Relaxed crystal structures

Fe5Al2Ge (I4/mmm), relaxed in r2SCAN:
{"group": "I4/mmm", "cell": {"a": 3.679, "c": 14.783}, "sites": [["Fe", "2a", 0, 0, 0], ["Fe", "8g", 0, 0.5, 0.124], ["Al", "4e", 0, 0, 0.2466], ["Ge", "2b", 0, 0, 0.5]]}

Fe5Ga2Ge (I4/mmm), relaxed in r2SCAN:
{"group": "I4/mmm", "cell": {"a": 3.664, "c": 14.984}, "sites": [["Fe", "2a", 0, 0, 0], ["Fe", "8g", 0, 0.5, 0.1237], ["Ga", "4e", 0, 0, 0.2465], ["Ge", "2b", 0, 0, 0.5]]}

Fe5In2Si (I4/mmm), relaxed in r2SCAN:
{"group": "I4/mmm", "cell": {"a": 4.005, "c": 13.964}, "sites": [["Fe", "2a", 0, 0, 0], ["Fe", "8g", 0, 0.5, 0.1059], ["In", "4e", 0, 0, 0.2421], ["Si", "2b", 0, 0, 0.5]]}

Fe5Al2Si (I4/mmm), relaxed in r2SCAN:
{"group": "I4/mmm", "cell": {"a": 3.654, "c": 14.561}, "sites": [["Fe", "2a", 0, 0, 0], ["Fe", "8g", 0, 0.5, 0.1216], ["Al", "4e", 0, 0, 0.2466], ["Si", "2b", 0, 0, 0.5]]}

Fe5GaAl2 (I4/mmm), relaxed in r2SCAN:
{"group": "I4/mmm", "cell": {"a": 3.746, "c": 14.227}, "sites": [["Fe", "2a", 0, 0, 0], ["Fe", "8g", 0, 0.5, 0.1234], ["Al", "4e", 0, 0, 0.2465], ["Ga", "2b", 0, 0, 0.5]]}
